Relaxed structures from a DFT study of an O vacancy near the interface of amorphous HfO2 on amorphous InGa3Zn2O8

They can include metastable forms and reference structures, such as a clean host or a free molecule. Learned potentials proposed many of the starting structures, and made any amorphous part.

A periodic cell (Ga60Hf80In20O319Zn40, charge +2), relaxed in HSE06:
519
Lattice="11 11 0 -11 11 0 0 0 25.96" pbc="T T T"
O -4.679 8.359 0.002
Ga 0.873 4.812 0.199
Ga 0.883 15.84 0.192
O 0.663 1.322 0.332
O 0.623 12.336 0.404
Ga -9.173 9.347 0.554
Ga 1.809 9.349 0.575
O 4.511 5.745 0.743
O -6.688 10.989 0.66
O 4.28 11.003 0.658
O 4.526 16.742 0.738
O 0.564 8.021 0.81
O 0.511 19.086 0.841
O -0.716 5.816 0.94
O -7.53 8.461 0.896
O 3.462 8.474 0.912
O -0.698 16.849 0.94
Zn -6.218 12.896 0.995
Zn 4.754 12.901 1.002
In -1.27 2.445 1.056
In -1.28 13.477 1.113
O -3.294 9.967 1.313
O 7.724 9.954 1.297
O 1.842 5.508 1.67
O -3.799 5.866 1.703
Zn 7.292 11.843 1.69
Zn -3.707 11.864 1.729
O 1.845 16.521 1.669
O -3.819 16.878 1.715
Zn -3.907 7.97 1.79
Zn 7.073 7.986 1.777
In -1.23 9.841 1.849
In -1.197 20.797 1.799
O -9.931 10.382 1.924
O 1.014 10.364 1.953
Ga -6.477 9.793 2.099
Ga 4.488 9.804 2.098
Ga -9.582 12.312 2.083
Ga 1.382 12.314 2.144
O 6.215 13.64 2.139
Zn -5.3 15.608 2.091
Zn 5.705 15.594 2.072
O -7.834 13.05 2.166
O 3.136 13.046 2.192
O -4.789 13.658 2.175
O 0.597 3.05 2.316
Ga 0.52 6.774 2.261
O -1.951 7.801 2.347
Ga 0.526 17.783 2.265
In 3.464 6.797 2.442
O 9.368 11.859 2.409
O 0.576 14.06 2.394
In 3.484 17.788 2.437
O -1.988 18.782 2.351
O -2.097 3.726 2.532
Ga -2.102 5.613 2.545
O -1.677 11.896 2.485
O -2.096 14.772 2.579
Ga -2.113 16.665 2.558
Zn 2.659 3.861 2.696
Zn 2.614 14.865 2.707
O -5.758 8.101 2.855
O 5.212 8.113 2.868
O -5.21 11.083 2.997
O 5.759 11.078 2.965
O 1.742 18.872 3.127
O 1.716 7.867 3.151
O 4.228 4.974 3.393
O 4.226 15.933 3.377
O -0.407 5.802 3.535
O -7.635 10.194 3.477
O 3.322 10.204 3.475
Zn 7.544 13.892 3.614
O -0.41 16.836 3.554
Ga -9.468 9.685 3.698
Ga 1.491 9.679 3.728
Zn -6.936 12.045 3.698
Zn 4.027 12.043 3.716
Zn -3.469 13.946 3.655
Ga 0.168 4.075 3.817
Ga 0.133 15.104 3.877
O -0.716 20.667 3.942
O -0.736 9.696 3.995
O -9.822 11.8 4.023
O 1.136 11.818 4.075
O -2.813 6.073 4.307
O -2.823 17.104 4.328
In 10.081 11.825 4.423
O 1.888 4.286 4.541
In -1.969 7.994 4.485
Ga -4.259 10.701 4.504
Ga 6.728 10.714 4.463
In -0.948 11.846 4.511
In -1.983 19.018 4.489
O 1.87 15.325 4.572
Ga -5.548 7.907 4.713
Ga 5.416 7.946 4.719
O -3.915 8.933 4.694
O 7.069 8.956 4.702
O 8.001 12.054 4.844
O 3.466 6.969 4.914
O 3.509 17.966 4.856
O -0.737 2.991 4.979
O -3.001 12.041 4.966
O -0.782 14.041 5.063
O 6.645 14.583 5.142
Ga 3.439 16.122 5.136
Ga 3.416 5.121 5.152
O -7.304 13.053 5.238
O -4.377 14.654 5.159
O 3.664 13.034 5.273
O 1.604 20.334 5.547
Ga -3.766 5.231 5.594
O 1.572 9.364 5.576
Ga -3.802 16.298 5.607
O -5.097 6.473 5.732
O 5.894 6.556 5.778
O 5.835 11.385 5.931
In -9.111 12.374 5.934
O -5.144 11.304 5.998
In 1.841 12.428 5.99
Ga 2.745 8.12 6.122
Ga 2.786 19.1 6.085
Zn -5.954 13.994 6.184
Zn 5.03 14.016 6.159
O 4.542 8.832 6.326
O -0.211 0.347 6.439
O -1.31 8.003 6.44
O -6.419 8.759 6.352
O -1.293 18.965 6.444
O -0.223 11.442 6.577
Zn 0.007 20.361 6.632
Ga -0.596 3.54 6.725
Zn -0.028 9.422 6.665
Ga 7.414 12.347 6.651
O 4.014 4.612 6.832
Ga -3.602 12.216 6.786
Ga -0.65 14.516 6.826
O 4.006 15.612 6.83
Ga 4.659 10.549 7.031
Ga -6.28 10.454 7.128
O -0.448 5.28 7.19
O 0.958 2.676 7.267
O -3.063 5.265 7.321
O -8.001 11.097 7.303
O 1.005 13.827 7.295
O -2.015 2.467 7.396
Zn -5.355 7.284 7.423
Zn 5.662 7.417 7.442
O 2.945 11.144 7.36
O -0.554 16.246 7.434
O -3.119 16.359 7.357
Ga -1.912 6.713 7.597
O -4.738 13.412 7.617
O -1.975 13.435 7.614
O 6.274 13.461 7.602
O 2.073 18.433 7.642
O 2.011 7.586 7.717
O 8.209 10.928 7.662
Ga -1.948 17.795 7.684
O -2.754 10.863 7.801
Ga 9.855 11.824 7.951
Zn 1.068 16.828 8.053
Zn 0.902 6.028 8.223
O -3.63 7.75 8.224
Ga -1.143 11.724 8.21
O 7.381 7.905 8.266
O 5.625 10.603 8.604
O 0.445 20.762 8.598
Ga 4.131 4.768 8.744
O 0.336 9.925 8.669
O -5.285 10.532 8.669
In -3.402 14.727 8.714
In -3.32 3.666 8.798
Ga 7.305 9.701 8.79
Ga -8.816 10.42 8.805
Ga 4.186 15.733 8.761
Zn 1.78 2.688 8.927
O -6.465 6.719 8.912
O 4.497 6.853 8.888
Ga -3.625 9.507 8.854
Ga 2.116 10.486 8.867
Zn 1.663 13.786 9.018
Zn 5.415 12.636 9.104
O 3.687 13.946 9.13
O -0.801 7.039 9.155
O -7.266 13.971 9.157
Zn -5.632 12.68 9.276
O -1.008 18.184 9.342
Ga 2.805 7.553 9.436
Ga 2.846 18.46 9.395
O 2.383 5.577 9.538
O -7.566 9.257 9.488
O 5.952 15.667 9.535
O -5.098 15.776 9.544
O 2.328 16.531 9.541
O -0.907 1.14 9.693
O 3.357 9.372 9.651
O -9.034 11.844 9.887
Ga -0.331 8.785 10.009
O 1.868 11.904 9.977
O -1.142 12.088 10.045
Ga -0.131 19.739 9.997
O -2.126 9.44 10.119
O 7.357 12.997 10.138
O -3.901 13.187 10.147
O -1.85 4.238 10.158
In -4.686 6.648 10.202
In 6.155 6.735 10.231
O 8.624 9.925 10.284
O -4.681 8.872 10.486
O 6.228 8.945 10.451
O -2.279 15.34 10.485
Ga -1.439 5.965 10.591
O 1.308 7.897 10.602
O 1.407 18.877 10.631
O 1.2 3.245 10.688
Ga -6.219 9.988 10.655
Ga 4.755 10.089 10.711
Ga -1.556 17.013 10.727
O 4.844 11.969 10.837
O 1.031 14.299 10.764
O -6.3 11.814 10.887
Ga 8.625 11.81 10.857
Zn 0.498 0.556 11.041
Ga -2.754 12.023 10.988
O -2.844 6.939 11.114
Zn 0.416 11.514 11.165
In 3.17 13.188 11.159
O -2.991 18.022 11.239
Ga 1.872 4.957 11.314
In -7.863 13.089 11.268
Ga 1.752 15.996 11.378
Ga 7.767 8.847 11.527
O 0.004 5.457 11.607
Ga -3.137 8.902 11.631
In -0.697 3.318 11.731
O 3.494 4.085 11.746
Zn -3.744 14.55 11.67
O 3.418 15.185 11.668
O -0.121 16.494 11.705
O 0.023 9.624 11.833
Zn 6.285 13.157 11.785
O 0.021 20.663 11.75
O -5.775 6.561 11.956
O 5.096 6.686 12.02
In -0.72 14.209 12.104
O -0.982 1.258 12.21
O -3.448 10.793 12.16
O -6.688 9.422 12.345
O 7.363 11.6 12.346
Ga 1.08 8.017 12.498
O 4.496 9.631 12.453
O -2.586 13.14 12.499
Ga 1.072 19.124 12.51
Ga 4.72 5.037 12.641
Ga 4.806 15.939 12.562
O 2.067 6.3 12.787
O -8.846 11.979 12.806
O 1.99 17.434 12.824
O 2.814 12.137 12.903
O 0.052 12.34 12.901
O 5.774 14.456 13.038
Zn -5.426 8.14 13.113
O -4.848 14.998 13.1
Zn 5.541 8.207 13.228
O 0.988 3.597 13.27
O -3.508 8.348 13.307
O 7.398 8.919 13.269
O 1.116 14.866 13.344
O -1.631 4.269 13.439
Zn -0.647 10.469 13.435
Zn 10.327 10.626 13.366
O -0.547 18.584 13.432
O -0.447 7.383 13.455
Zn -7.81 10.373 13.503
Zn 3.217 10.329 13.613
Hf 0.117 5.428 13.807
O -1.431 15.316 13.79
Hf 0.091 16.661 13.903
O 2.11 8.585 14.006
Hf -3.62 11.836 14.065
Hf 1.658 13.165 14.117
O 1.991 19.705 14.074
Hf 7.09 11.38 14.286
O 4.228 16.227 14.335
Hf 1.323 2.004 14.396
Zn -2.1 7.669 14.394
Zn -2.111 19.209 14.404
O 4.191 5.112 14.456
Hf 3.125 17.916 14.638
Hf 3.107 6.86 14.699
O 8.898 10.445 14.711
O -2.173 10.679 14.66
O -6.123 7.911 14.903
O -5.372 12.89 14.898
O 4.947 7.709 14.983
O -10.554 11.034 15.036
O 5.42 12.563 14.956
O 0.257 10.425 15.123
O -0.481 2.421 15.211
O -4.806 10.464 15.232
Hf 5.154 14.594 15.16
Hf -5.392 14.892 15.182
O 1.566 5.663 15.255
O 8.059 12.836 15.305
O -2.483 13.119 15.308
O 1.596 16.728 15.306
Hf -2.225 3.883 15.382
O 5.969 10.177 15.389
O -7.897 10.791 15.404
O -4.073 4.669 15.456
O 2.96 10.688 15.481
O 3.037 13.911 15.469
O -0.956 5.518 15.578
O 2.531 2.704 15.719
O -3.802 15.96 15.707
O -0.921 16.881 15.714
O 0.611 12.869 15.802
Hf -1.942 15.1 15.799
O -2.967 7.758 16.085
Hf -1.069 11.736 16.084
Hf 9.704 11.827 16.062
O -2.969 18.891 16.065
Hf 1.495 20.484 16.133
Hf 1.454 9.326 16.228
Hf -4.795 8.644 16.328
Hf -6.218 11.506 16.295
Hf 4.587 11.369 16.445
Hf 6.148 8.499 16.526
O 2.664 18.696 16.523
O 2.678 7.634 16.579
O 0.003 19.077 16.692
O -0.084 7.879 16.754
Hf 0.588 5.949 17.002
O -0.029 14.946 17.002
Hf 0.67 17.142 17.057
O 0.247 3.827 17.185
Hf 1.849 13.902 17.198
O 5.267 14.829 17.153
O -5.663 14.864 17.177
O -2.5 4.184 17.449
O 10.099 10.306 17.445
O -5.506 7.079 17.499
O -6.19 9.695 17.475
O -0.964 10.266 17.517
Hf 2.051 3.066 17.605
O 4.748 9.601 17.633
Hf -4.193 5.398 17.707
O 5.453 6.997 17.68
O 6.032 12.043 17.731
O -4.869 12.081 17.706
O -2.557 15.146 17.74
Hf -1.901 8.347 17.785
O 3.489 12.658 17.846
Hf -1.868 19.419 17.753
O -1.519 1.721 17.872
O -8.795 9.947 17.873
O 2.106 10.015 17.935
O -7.371 12.686 17.923
O -1.427 12.738 17.862
Hf -4.161 16.431 17.912
O 2.294 5.044 18.001
O -3.609 9.483 17.967
O 7.4 9.503 18.014
O 2.159 15.763 17.982
Hf -7.336 8.016 18.344
O 1.105 1.485 18.507
Hf 3.588 7.999 18.481
O -2.808 6.677 18.638
O 1.052 12.678 18.645
O -2.761 17.742 18.64
Hf -0.992 3.536 18.768
O -0.257 5.671 18.887
Hf -5.638 13.665 18.887
Hf 5.289 13.69 18.854
Hf -0.909 14.548 18.887
O -0.238 16.672 18.881
O 1.68 18.447 18.98
O 1.657 7.546 19.117
Hf 10.255 11.343 19.194
Hf -0.809 11.373 19.224
Hf -4.394 10.895 19.328
Hf -8.227 11.318 19.341
Hf 6.593 10.935 19.364
Hf 2.69 11.388 19.392
O 6.163 15.594 19.41
O -0.866 19.335 19.538
O -0.923 8.306 19.589
O -4.826 15.571 19.558
O 3.852 17.347 19.593
O 3.825 6.386 19.744
Hf 1.767 5.633 19.947
O -3.972 12.98 19.884
O 6.986 13.005 19.862
Hf 1.797 16.552 19.895
O 0.939 3.736 20.049
O -7.5 9.33 19.994
O -6.255 11.832 20.021
O 4.67 11.883 20.02
O 3.461 9.391 20.062
O -2.504 10.711 20.139
O 8.519 10.739 20.126
O -2.142 4.399 20.171
O -10.111 10.615 20.176
O 0.821 10.668 20.227
O 0.76 14.838 20.311
O -2.103 15.439 20.257
O -0.993 2.004 20.391
Hf -1.59 6.379 20.398
O -6.806 14.352 20.435
O 4.18 14.381 20.427
Hf -1.535 17.405 20.434
O -1.084 13.005 20.456
Hf 0.928 19.642 20.531
Hf 0.845 8.682 20.622
O -4.757 9.712 20.994
O 6.24 9.746 21.011
O -8.579 12.494 21.087
Hf 4.726 16.276 21.14
Hf 4.718 5.249 21.235
O 2.371 12.539 21.154
O 0.362 6.67 21.308
O -2.917 7.621 21.332
Hf -3.39 14.263 21.318
Hf 7.596 14.264 21.308
O 0.41 17.69 21.272
O -2.909 18.626 21.311
Hf 0.65 2.288 21.469
Hf 0.574 13.258 21.551
O 2.683 16.555 21.718
O 2.631 5.499 21.774
Hf 8.208 9.565 21.829
Hf -6.562 8.993 21.854
Hf 4.422 9.007 21.872
Hf -2.82 9.555 21.858
O -4.406 4.875 21.973
O -5.691 7.133 21.988
O 5.313 7.137 22.021
O -0.693 9.395 22.002
Hf -6.765 12.942 22.024
Hf 4.208 12.97 22.026
O -4.38 15.874 22.048
O -0.653 20.382 21.951
O 2.307 8.357 22.102
O 2.339 19.368 22.068
O -1.93 5.573 22.391
O -1.874 16.647 22.449
O -6.748 10.908 22.524
O 4.232 10.925 22.532
O -4.77 13.123 22.526
O 6.213 13.127 22.514
O -2.322 2.783 22.94
Hf -3.76 6.622 22.931
O -6.762 14.927 22.916
O 4.224 14.938 22.896
Hf -3.746 17.645 22.947
O -2.303 13.799 22.958
O 0.472 3.467 23.055
Hf 1.654 6.707 23.099
O 0.474 14.445 23.142
Hf 1.674 17.721 23.069
O 0.484 0.914 23.182
O 0.439 11.909 23.258
O -3.752 8.65 23.509
O 7.261 8.673 23.491
O -2.279 10.707 23.527
O 8.752 10.71 23.484
Hf -0.251 21.128 23.746
Hf -0.282 10.122 23.81
Hf -1.352 4.356 23.864
Hf -1.336 15.363 23.887
O 0.379 8.169 23.994
O -6.696 8.885 24.009
O 4.273 8.895 24.019
O -7.814 12.67 24.001
O 3.167 12.681 24.03
O 0.415 19.177 23.976
O 3.136 6.335 24.407
Hf -3.888 13.193 24.424
Hf 7.091 13.183 24.407
O 3.138 17.334 24.395
O 0.323 5.751 24.505
O -5.183 5.933 24.473
O 5.815 5.951 24.491
O 0.342 16.765 24.497
Hf 1.282 2.175 24.625
Hf -7.052 10.821 24.556
Hf 3.932 10.833 24.563
O -2.456 6.485 24.668
O -4.9 11.282 24.685
O 6.09 11.277 24.675
Hf 1.271 13.168 24.686
O -2.471 17.536 24.711
Hf 4.159 4.472 24.794
Hf 4.151 15.462 24.77
O -9.059 10.26 24.941
O 1.906 10.28 24.97
O -2.957 3.891 25.072
Hf 7.538 9.944 25.132
O -2.955 14.915 25.079
Hf -3.48 9.932 25.154
Hf -0.782 7.32 25.401
Hf -6.335 7.433 25.364
Hf 4.656 7.445 25.369
O -5.569 13.992 25.41
O 5.419 13.987 25.4
Hf -0.767 18.335 25.38
O -0.31 3.468 25.494
O 2.341 3.807 25.454
O -1.368 9.376 25.539
O -0.315 14.493 25.546
O 2.342 14.809 25.476
O -1.354 20.391 25.493
Zn -3.752 5.47 25.806
Zn -3.753 16.487 25.819
O 6.306 8.387 25.949
O -2.787 12.301 25.914
O 8.212 12.264 25.869
